Relaxed structures: Cmc21 SrBi2Ta2O9(110) on P63/mmc Al5C3N(0001)

1 cell of SrBi2Ta2O9(110) on 8 of Al5C3N(0001), with [001] along [1-100]; the film is strained by +4.8% and +4.3% in the plane and −2.1% along its normal. The learned potential PET-MAD placed the film on the substrate, for up to three pairs of terminations. DFT then relaxed up to 6 Å on each side of the interface, with the rest of the substrate held and the rest of the film rigid, and the same atoms of each slab alone.

The interface (80 Al, 16 Bi, 48 C, 16 N, 72 O, 8 Sr and 16 Ta atoms), relaxed in r2SCAN+rVV10:
256
Lattice="0 5.7543 0 -13.289 0 0 0 0 56" pbc="T T F"
N -11.626 2.874 7.16
N -8.303 2.874 7.16
N -4.981 2.874 7.16
N -1.659 2.874 7.16
N -13.287 5.751 7.16
N -9.965 5.751 7.16
N -6.642 5.751 7.16
N -3.32 5.751 7.16
Al -11.627 0.956 7.299
Al -8.304 0.956 7.299
Al -4.982 0.956 7.299
Al -1.66 0.956 7.299
Al -13.288 3.833 7.299
Al -9.965 3.833 7.299
Al -6.643 3.833 7.299
Al -3.321 3.833 7.299
Al -11.627 2.873 9.19
Al -8.304 2.873 9.19
Al -4.982 2.873 9.19
Al -1.66 2.873 9.19
Al -13.288 5.75 9.19
Al -9.965 5.75 9.19
Al -6.643 5.75 9.19
Al -3.321 5.75 9.19
C -11.626 0.955 9.51
C -8.303 0.955 9.51
C -4.981 0.955 9.51
C -1.659 0.955 9.51
C -13.287 3.832 9.51
C -9.965 3.832 9.51
C -6.642 3.832 9.51
C -3.32 3.832 9.51
Al -11.628 0.959 11.422
Al -8.305 0.959 11.422
Al -4.983 0.959 11.422
Al -1.661 0.959 11.422
Al -9.966 3.836 11.422
Al -6.644 3.836 11.422
Al -3.322 3.836 11.422
Al 0 3.836 11.422
C -9.967 0 12.412
C -6.645 0 12.412
C -3.322 0 12.412
C 0 0 12.412
C -11.628 2.877 12.412
C -8.306 2.877 12.412
C -4.983 2.877 12.412
C -1.661 2.877 12.412
Al -9.967 1.918 13.403
Al -6.645 1.918 13.403
Al -3.322 1.918 13.403
Al 0 1.918 13.403
Al -11.628 4.795 13.403
Al -8.306 4.795 13.403
Al -4.983 4.795 13.403
Al -1.661 4.795 13.403
C -9.967 1.918 15.319
C -6.645 1.918 15.319
C -3.322 1.918 15.319
C 0 1.918 15.319
C -11.628 4.795 15.319
C -8.306 4.795 15.319
C -4.983 4.795 15.319
C -1.661 4.795 15.319
Al -9.967 0 15.611
Al -6.645 0 15.611
Al -3.322 0 15.611
Al 0 0 15.611
Al -11.628 2.877 15.611
Al -8.306 2.877 15.611
Al -4.983 2.877 15.611
Al -1.661 2.877 15.611
N -9.967 0 17.601
N -6.645 0 17.601
N -3.322 0 17.601
N 0 0 17.601
Al -9.967 1.918 17.601
Al -6.645 1.918 17.601
Al -3.322 1.918 17.601
Al 0 1.918 17.601
N -11.628 2.877 17.601
N -8.306 2.877 17.601
N -4.983 2.877 17.601
N -1.661 2.877 17.601
Al -11.628 4.795 17.601
Al -8.306 4.795 17.601
Al -4.983 4.795 17.601
Al -1.661 4.795 17.601
Al -9.967 0 19.592
Al -6.645 0 19.592
Al -3.322 0 19.592
Al 0 0 19.592
Al -11.628 2.877 19.592
Al -8.306 2.877 19.592
Al -4.983 2.877 19.592
Al -1.661 2.877 19.592
C -9.967 1.918 19.884
C -6.645 1.918 19.884
C -3.322 1.918 19.884
C 0 1.918 19.884
C -11.628 4.795 19.884
C -8.306 4.795 19.884
C -4.983 4.795 19.884
C -1.661 4.795 19.884
Al -9.945 1.836 21.774
Al -6.596 1.931 21.778
Al -3.318 1.913 21.809
Al -0.077 1.968 21.795
Al -11.667 4.768 21.818
Al -8.289 4.805 21.806
Al -4.979 4.792 21.805
Al -1.651 4.83 21.823
C -8.271 2.839 22.732
C -11.659 2.886 22.737
C -3.322 0.017 22.794
C -4.989 2.878 22.774
C -1.652 2.896 22.827
C -6.637 5.753 22.794
C -0.037 5.751 22.829
C -9.945 5.741 22.854
Al -11.774 1.065 23.684
Al -9.932 3.625 23.695
Al -4.953 0.94 23.805
Al -8.157 1.049 23.77
Al -6.659 3.821 23.816
Al -3.315 3.85 23.785
Al -1.727 0.992 23.927
Al -0.022 3.841 23.932
Al -9.993 5.695 25.159
C -11.541 1.026 25.553
C -9.865 3.845 25.564
C -8.353 0.937 25.728
C -5.033 0.96 25.716
C -6.658 3.813 25.743
C -3.361 3.841 25.672
C -1.704 0.997 25.875
Al -4.996 2.868 25.909
C -13.245 3.825 25.912
Al -6.652 5.717 25.961
Al -13.213 0.126 26.067
Al -11.462 2.916 26.094
Al -1.743 2.963 26.212
Al -3.416 5.717 26.224
Al -8.289 2.895 26.264
O -12.88 0.043 27.803
Bi -9.751 0.524 27.751
O -11.295 3.245 27.949
O -8.54 2.357 28.134
O -3.634 5.433 28.055
O -1.704 3.466 28.194
Ta -12.99 3.955 28.282
Sr -1.594 0.991 28.792
O -8.179 5.078 28.876
Ta -3.552 4.045 29.311
O -13.029 2.35 29.708
Bi -6.557 0.322 29.918
Bi -9.164 3.345 29.892
O -5.337 4.023 29.859
O -12.949 5.076 29.999
O -10.51 1.094 30.24
O -3.071 2.357 30.274
O -2.832 5.18 30.58
Ta -12.222 0.974 30.895
O -7.597 2.201 30.991
Sr -0.919 3.705 31.491
O -7.458 5.032 31.537
O -1.07 1.088 31.655
O -4.964 1.069 31.81
Ta -3.058 1.048 31.89
O -12.002 2.509 32.24
Bi -6.165 3.253 32.19
O -11.98 5.432 32.411
O -2.849 2.581 33.088
Bi -8.565 0.449 33.223
O -2.808 5.465 33.296
O -9.731 4.016 33.529
Ta -11.594 3.849 33.597
O -7.154 2.155 33.919
O -0.502 3.954 33.855
Sr -0.412 0.931 34.063
O -7.077 5.022 34.236
Ta -2.469 3.872 34.499
O -11.723 2.448 34.936
O -11.691 5.32 35.038
Bi -5.377 0.35 35.28
O -4.235 3.978 35.261
O -9.277 1.131 35.485
Bi -8.001 3.291 35.512
O -1.846 2.409 35.675
O -1.797 5.287 35.835
Ta -11.019 0.97 36.23
O -6.384 2.116 36.539
Sr -13.083 3.808 36.674
O -6.318 4.976 36.837
O -13.04 1.079 36.886
Ta -1.887 0.995 37.141
O -3.783 1.076 37.194
O -10.717 2.555 37.481
Bi -4.862 3.28 37.54
O -10.698 5.432 37.627
O -1.584 2.581 38.374
Bi -7.3 0.449 38.509
O -1.543 5.465 38.582
O -8.466 4.016 38.815
Ta -10.33 3.849 38.883
O -12.527 3.954 39.141
O -5.889 2.155 39.205
Sr -12.437 0.931 39.349
O -5.813 5.022 39.523
Ta -1.204 3.872 39.786
O -10.459 2.448 40.222
O -10.427 5.32 40.325
O -2.971 3.978 40.547
Bi -4.112 0.35 40.566
O -8.013 1.131 40.772
Bi -6.736 3.291 40.799
O -0.581 2.409 40.961
O -0.533 5.287 41.121
Ta -9.754 0.97 41.516
O -5.12 2.116 41.826
Sr -11.818 3.808 41.961
O -5.053 4.976 42.123
O -11.775 1.079 42.173
Ta -0.622 0.995 42.427
O -2.518 1.076 42.48
O -9.452 2.555 42.767
Bi -3.598 3.28 42.826
O -9.434 5.432 42.914
O -0.25 2.521 43.669
Bi -6.072 0.412 43.901
O -0.308 5.428 43.909
O -7.223 3.982 44.025
Ta -9.055 3.923 44.166
O -11.274 4.016 44.328
Sr -11.155 0.853 44.517
O -4.559 2.073 44.579
O -4.613 4.946 44.853
Ta -13.115 3.921 45.059
O -9.351 2.362 45.443
O -9.164 5.115 45.7
O -1.53 3.596 45.948
Bi -2.934 0.297 45.959
O -6.871 0.928 46.063
O -12.287 2.339 46.118
Bi -5.283 3.266 46.236
O -12.533 5.069 46.527
Ta -8.63 1.185 46.714
O -3.751 1.922 47.199
O -3.706 4.588 47.305
O -10.491 0.666 47.518
Sr -10.482 3.85 47.519
O -1.123 1.054 47.573
Ta -12.47 1.174 47.551
Bi -2.129 3.112 47.909
O -8.397 2.421 48.002
O -12.236 2.413 48.838

The strained slab of Cmc21 SrBi2Ta2O9(110) alone (16 Bi, 72 O, 8 Sr and 16 Ta atoms), relaxed in r2SCAN+rVV10:
112
Lattice="0 5.7543 0 -13.289 0 0 0 0 35.84" pbc="T T F"
O -13.243 5.261 7.092
Bi -10.084 0.196 8.049
O -3.832 5.293 7.958
Sr -1.751 0.954 8.426
O -1.741 3.519 8.409
O -11.107 3.907 8.409
Ta -13.05 4.027 8.388
O -8.545 1.686 8.677
O -8.468 4.77 8.782
Ta -3.614 4.048 9.239
O -12.996 2.178 9.434
Bi -6.926 0.377 9.741
O -13.265 5.206 9.807
O -5.37 3.805 9.877
O -10.727 0.687 9.998
Bi -9.298 3.157 10.013
O -3.079 2.213 10.224
O -2.886 5.204 10.524
Ta -12.421 0.996 10.893
O -7.606 2.067 11.109
Sr -1.071 3.693 11.414
O -7.64 4.952 11.398
O -0.981 1.122 11.617
Ta -3.193 1.036 11.78
O -5.029 1.076 11.876
O -11.93 2.495 12.067
Bi -6.15 3.282 12.077
O -12.042 5.34 12.251
O -2.855 2.561 13.005
Bi -8.571 0.428 13.14
O -2.814 5.445 13.213
O -9.737 3.996 13.446
Ta -11.601 3.828 13.514
O -7.16 2.135 13.836
O -0.509 3.934 13.772
Sr -0.418 0.91 13.98
O -7.083 5.002 14.154
Ta -2.475 3.851 14.417
O -11.729 2.428 14.853
O -11.697 5.3 14.956
Bi -5.383 0.33 15.198
O -4.241 3.957 15.178
O -9.284 1.11 15.403
Bi -8.007 3.271 15.43
O -1.852 2.388 15.592
O -1.804 5.267 15.752
Ta -11.025 0.95 16.148
O -6.391 2.095 16.457
Sr -13.089 3.787 16.592
O -13.046 1.058 16.804
O -6.324 4.955 16.754
Ta -1.893 0.974 17.058
O -3.789 1.055 17.111
O -10.723 2.535 17.398
Bi -4.868 3.259 17.457
O -10.704 5.411 17.545
O -1.59 2.561 18.292
Bi -7.306 0.428 18.426
O -1.55 5.445 18.5
O -8.473 3.996 18.732
Ta -10.336 3.828 18.801
O -5.895 2.135 19.122
O -12.533 3.934 19.059
Sr -12.443 0.91 19.267
O -5.819 5.002 19.44
Ta -1.21 3.851 19.703
O -10.465 2.428 20.14
O -10.433 5.3 20.242
Bi -4.118 0.33 20.484
O -2.977 3.957 20.465
O -8.019 1.11 20.689
Bi -6.742 3.271 20.716
O -0.587 2.388 20.878
O -0.539 5.267 21.039
Ta -9.76 0.95 21.434
O -5.126 2.095 21.743
Sr -11.824 3.787 21.878
O -5.059 4.955 22.04
O -11.781 1.058 22.09
Ta -0.628 0.974 22.345
O -2.524 1.055 22.398
O -9.458 2.535 22.685
Bi -3.604 3.259 22.744
O -9.44 5.411 22.831
O -0.256 2.501 23.587
Bi -6.078 0.391 23.818
O -0.314 5.408 23.826
O -7.229 3.962 23.942
Ta -9.061 3.902 24.084
O -11.281 3.996 24.246
Sr -11.161 0.832 24.435
O -4.565 2.053 24.497
O -4.619 4.925 24.771
Ta -13.121 3.901 24.977
O -9.358 2.341 25.361
O -9.171 5.095 25.618
Bi -2.94 0.276 25.876
O -1.536 3.575 25.865
O -6.877 0.908 25.98
O -12.293 2.319 26.035
Bi -5.289 3.246 26.153
O -12.539 5.048 26.445
Ta -8.636 1.165 26.631
O -3.757 1.901 27.116
O -3.712 4.567 27.222
O -10.497 0.646 27.436
Sr -10.489 3.83 27.437
O -1.129 1.033 27.491
Ta -12.477 1.154 27.468
Bi -2.135 3.091 27.826
O -8.403 2.401 27.919
O -12.242 2.393 28.756

The interface (80 Al, 16 Bi, 48 C, 16 N, 72 O, 8 Sr and 16 Ta atoms), relaxed in r2SCAN+rVV10:
256
Lattice="0 5.7543 0 -13.289 0 0 0 0 56" pbc="T T F"
N -11.626 2.874 6.978
N -8.303 2.874 6.978
N -4.981 2.874 6.978
N -1.659 2.874 6.978
N -13.287 5.751 6.978
N -9.965 5.751 6.978
N -6.642 5.751 6.978
N -3.32 5.751 6.978
Al -11.627 0.956 7.117
Al -8.304 0.956 7.117
Al -4.982 0.956 7.117
Al -1.66 0.956 7.117
Al -13.288 3.833 7.117
Al -9.965 3.833 7.117
Al -6.643 3.833 7.117
Al -3.321 3.833 7.117
Al -11.627 2.873 9.008
Al -8.304 2.873 9.008
Al -4.982 2.873 9.008
Al -1.66 2.873 9.008
Al -13.288 5.75 9.008
Al -9.965 5.75 9.008
Al -6.643 5.75 9.008
Al -3.321 5.75 9.008
C -11.626 0.955 9.328
C -8.303 0.955 9.328
C -4.981 0.955 9.328
C -1.659 0.955 9.328
C -13.287 3.832 9.328
C -9.965 3.832 9.328
C -6.642 3.832 9.328
C -3.32 3.832 9.328
Al -11.628 0.959 11.24
Al -8.305 0.959 11.24
Al -4.983 0.959 11.24
Al -1.661 0.959 11.24
Al -9.966 3.836 11.24
Al -6.644 3.836 11.24
Al -3.322 3.836 11.24
Al 0 3.836 11.24
C -9.967 0 12.23
C -6.645 0 12.23
C -3.322 0 12.23
C 0 0 12.23
C -11.628 2.877 12.23
C -8.306 2.877 12.23
C -4.983 2.877 12.23
C -1.661 2.877 12.23
Al -9.967 1.918 13.221
Al -6.645 1.918 13.221
Al -3.322 1.918 13.221
Al 0 1.918 13.221
Al -11.628 4.795 13.221
Al -8.306 4.795 13.221
Al -4.983 4.795 13.221
Al -1.661 4.795 13.221
C -9.967 1.918 15.137
C -6.645 1.918 15.137
C -3.322 1.918 15.137
C 0 1.918 15.137
C -11.628 4.795 15.137
C -8.306 4.795 15.137
C -4.983 4.795 15.137
C -1.661 4.795 15.137
Al -9.967 0 15.429
Al -6.645 0 15.429
Al -3.322 0 15.429
Al 0 0 15.429
Al -11.628 2.877 15.429
Al -8.306 2.877 15.429
Al -4.983 2.877 15.429
Al -1.661 2.877 15.429
N -9.967 0 17.419
N -6.645 0 17.419
N -3.322 0 17.419
N 0 0 17.419
Al -9.967 1.918 17.419
Al -6.645 1.918 17.419
Al -3.322 1.918 17.419
Al 0 1.918 17.419
N -11.628 2.877 17.419
N -8.306 2.877 17.419
N -4.983 2.877 17.419
N -1.661 2.877 17.419
Al -11.628 4.795 17.419
Al -8.306 4.795 17.419
Al -4.983 4.795 17.419
Al -1.661 4.795 17.419
Al -9.967 0 19.41
Al -6.645 0 19.41
Al -3.322 0 19.41
Al 0 0 19.41
Al -11.628 2.877 19.41
Al -8.306 2.877 19.41
Al -4.983 2.877 19.41
Al -1.661 2.877 19.41
C -9.967 1.918 19.701
C -6.645 1.918 19.701
C -3.322 1.918 19.701
C 0 1.918 19.701
C -11.628 4.795 19.701
C -8.306 4.795 19.701
C -4.983 4.795 19.701
C -1.661 4.795 19.701
Al -9.947 1.888 21.608
Al -6.637 1.939 21.602
Al -3.329 1.893 21.612
Al -0.018 1.966 21.622
Al -11.658 4.785 21.629
Al -8.291 4.799 21.621
Al -4.987 4.816 21.617
Al -1.645 4.807 21.632
C -9.961 0.002 22.621
C -6.644 0.011 22.604
C -3.322 0.018 22.605
C -11.658 2.891 22.618
C -8.296 2.873 22.587
C -4.993 2.882 22.571
C -1.637 2.887 22.629
C -0.007 5.743 22.66
Al -11.656 0.995 23.567
Al -8.252 0.998 23.59
Al -5.015 1.015 23.609
Al -1.655 0.99 23.632
Al -9.97 3.783 23.557
Al -6.601 3.832 23.643
Al -3.337 3.802 23.563
Al -0.024 3.837 23.735
C -3.36 3.845 25.442
C -11.585 0.984 25.478
C -8.293 0.988 25.54
C -5.005 0.987 25.531
C -9.943 3.838 25.467
Al -9.927 5.738 25.503
C -1.704 0.962 25.569
C -6.629 3.844 25.57
Al -3.38 5.733 25.587
Al -6.637 0.001 25.771
Al -8.284 2.911 25.8
C -0.003 3.813 25.769
Al -13.27 0.123 25.926
Al -11.511 2.87 25.97
Al -4.968 2.892 26.033
Al -1.828 2.869 26.011
O -13.164 5.751 27.731
O -4.692 2.838 27.89
O -1.745 3.053 27.908
O -11.615 2.939 27.979
Ta -0.016 3.842 27.96
Bi -10.636 0.752 28.291
Sr -2.153 0.669 28.605
O -9.032 2.07 29.009
O -9.002 5.07 28.985
Ta -4.579 3.24 29.642
O -0.315 4.571 29.828
O -0.421 1.653 29.931
Bi -7.588 0.708 29.992
O -6.292 3.344 30.226
O -3.659 4.803 30.184
O -11.2 0.374 30.414
Bi -9.764 3.62 30.369
O -3.703 1.818 30.564
Ta -12.99 0.339 31.016
Sr -1.532 3.228 31.461
O -8.315 4.905 31.475
O -8.343 2.047 31.604
O -1.789 0.154 31.774
O -5.628 0.01 31.984
Ta -3.753 0.278 31.989
O -12.721 4.502 32.361
O -12.783 1.635 32.497
Bi -6.797 3.762 32.477
O -3.584 4.463 33.205
Bi -9.3 0.841 33.339
O -3.543 1.578 33.412
O -10.466 3.028 33.645
Ta -12.33 3.195 33.714
O -1.238 3.089 33.971
O -7.889 4.888 34.035
Sr -1.148 0.359 34.18
O -7.813 2.021 34.353
Ta -3.204 3.172 34.616
O -12.459 4.596 35.053
O -12.427 1.723 35.155
Bi -6.112 0.939 35.397
O -4.971 3.066 35.378
O -10.013 0.159 35.602
Bi -8.736 3.752 35.629
O -2.581 4.635 35.791
O -2.533 1.756 35.952
Ta -11.754 0.319 36.347
O -7.12 4.928 36.656
Sr -0.529 3.236 36.791
O -0.486 0.211 37.003
O -7.053 2.068 36.953
O -4.518 0.214 37.311
Ta -2.622 0.295 37.258
O -11.452 4.488 37.598
O -11.434 1.612 37.744
Bi -5.598 3.764 37.657
O -2.32 4.463 38.491
Bi -8.036 0.841 38.626
O -2.279 1.578 38.699
O -9.202 3.028 38.932
Ta -11.065 3.195 39
O -13.262 3.089 39.258
O -6.624 4.888 39.322
Sr -13.172 0.359 39.466
O -6.548 2.021 39.639
Ta -1.939 3.172 39.903
O -11.194 4.596 40.339
O -11.162 1.723 40.442
Bi -4.847 0.939 40.683
O -3.706 3.066 40.664
O -8.748 0.159 40.888
Bi -7.471 3.752 40.915
O -1.317 4.635 41.078
O -1.268 1.756 41.238
Ta -10.489 0.319 41.633
O -5.855 4.928 41.943
Sr -12.553 3.236 42.078
O -5.788 2.068 42.24
O -12.51 0.211 42.289
Ta -1.357 0.295 42.544
O -3.254 0.214 42.597
Bi -4.333 3.764 42.943
O -10.187 4.488 42.884
O -10.169 1.612 43.031
O -1.011 1.616 43.943
O -0.999 4.524 43.862
Bi -6.852 0.849 44.008
O -7.991 2.905 44.255
Ta -9.832 3.203 44.305
O -11.979 3.16 44.417
Sr -11.908 0.176 44.647
O -5.288 4.899 44.713
O -5.338 2.009 44.969
Ta -0.53 3.192 45.184
O -10.16 1.678 45.681
O -9.905 4.45 45.752
Bi -3.706 0.922 46.044
O -2.256 3.093 46.11
O -7.633 0.267 46.189
O -13.076 1.607 46.308
Bi -6.006 3.689 46.364
O -13.148 4.387 46.509
Ta -9.37 0.511 46.895
O -4.424 4.983 47.313
O -4.488 2.321 47.43
Sr -11.202 3.15 47.679
O -11.205 5.663 47.737
Ta -13.153 0.462 47.766
O -1.723 5.746 47.906
Bi -2.836 3.771 48.039
O -9.163 1.728 48.196
O -12.91 1.753 48.993

The strained slab of Cmc21 SrBi2Ta2O9(110) alone (16 Bi, 72 O, 8 Sr and 16 Ta atoms), relaxed in r2SCAN+rVV10:
112
Lattice="0 5.7543 0 -13.289 0 0 0 0 35.84" pbc="T T F"
O -1.063 3.003 7.062
O -12.97 5.555 7.172
O -4.037 2.723 7.818
Sr -2.016 1.045 7.922
Bi -10.721 0.943 7.953
Ta -13.199 3.97 8.053
O -11.501 3.153 8.314
O -9.186 5.241 8.667
O -9.139 2.136 8.891
Ta -4.509 3.254 9.463
O -0.745 4.791 9.563
O -0.549 1.864 9.673
O -11.512 0.298 9.84
Bi -7.636 0.852 9.779
O -6.317 3.244 9.817
Bi -9.984 3.811 10.02
O -3.689 4.852 10.086
O -3.665 1.914 10.482
Ta -13.2 0.504 10.789
O -8.363 5.021 11.189
Sr -1.652 3.37 11.336
O -8.302 2.09 11.454
O -1.746 0.28 11.624
O -5.664 0.191 11.766
Ta -3.825 0.358 11.776
O -12.713 4.557 12.068
O -12.738 1.717 12.222
Bi -6.923 3.797 12.162
O -3.579 4.555 12.988
Bi -9.296 0.933 13.123
O -3.538 1.67 13.196
O -10.461 3.12 13.429
Ta -12.325 3.287 13.497
O -1.233 3.181 13.755
O -7.884 4.98 13.819
Sr -1.143 0.451 13.963
O -7.808 2.113 14.136
Ta -3.199 3.264 14.399
O -12.454 4.688 14.836
O -12.422 1.815 14.939
Bi -6.107 1.031 15.18
O -4.966 3.158 15.161
O -10.008 0.251 15.385
Bi -8.731 3.845 15.412
O -2.576 4.727 15.575
O -2.528 1.849 15.735
Ta -11.749 0.411 16.13
O -7.115 5.02 16.439
Sr -0.524 3.328 16.574
O -7.048 2.16 16.736
O -0.481 0.303 16.786
Ta -2.617 0.387 17.041
O -4.513 0.306 17.094
Bi -5.593 3.856 17.44
O -11.447 4.58 17.381
O -11.429 1.704 17.527
O -2.315 4.555 18.274
Bi -8.031 0.933 18.409
O -2.274 1.67 18.482
O -9.197 3.12 18.715
Ta -11.06 3.287 18.783
O -13.257 3.181 19.041
O -6.62 4.98 19.105
Sr -13.167 0.451 19.249
O -6.543 2.113 19.423
Ta -1.934 3.264 19.686
O -11.189 4.688 20.122
O -11.157 1.815 20.225
O -3.701 3.158 20.447
Bi -4.842 1.031 20.467
O -8.743 0.251 20.672
Bi -7.466 3.845 20.699
O -1.312 4.727 20.861
O -1.263 1.849 21.021
Ta -10.484 0.411 21.417
O -5.85 5.02 21.726
Sr -12.548 3.328 21.861
O -5.784 2.16 22.023
O -12.505 0.303 22.073
Ta -1.352 0.387 22.328
O -3.249 0.306 22.38
Bi -4.328 3.856 22.727
O -10.182 4.58 22.668
O -10.164 1.704 22.814
O -0.994 4.616 23.646
O -1.006 1.708 23.726
Bi -6.847 0.941 23.791
O -7.986 2.997 24.038
Ta -9.827 3.295 24.089
O -11.974 3.252 24.201
Sr -11.903 0.268 24.43
O -5.284 4.991 24.497
O -5.333 2.101 24.753
Ta -0.525 3.284 24.967
O -10.155 1.771 25.464
O -9.9 4.542 25.535
Bi -3.701 1.014 25.827
O -2.251 3.185 25.893
O -7.628 0.359 25.973
O -13.071 1.699 26.091
Bi -6.001 3.782 26.147
O -13.143 4.479 26.293
Ta -9.365 0.603 26.678
O -4.419 5.075 27.096
O -4.483 2.413 27.213
O -11.2 0.001 27.52
Ta -13.148 0.554 27.549
Sr -11.197 3.242 27.462
O -1.718 0.083 27.689
Bi -2.831 3.863 27.822
O -9.158 1.82 27.979
O -12.905 1.845 28.776
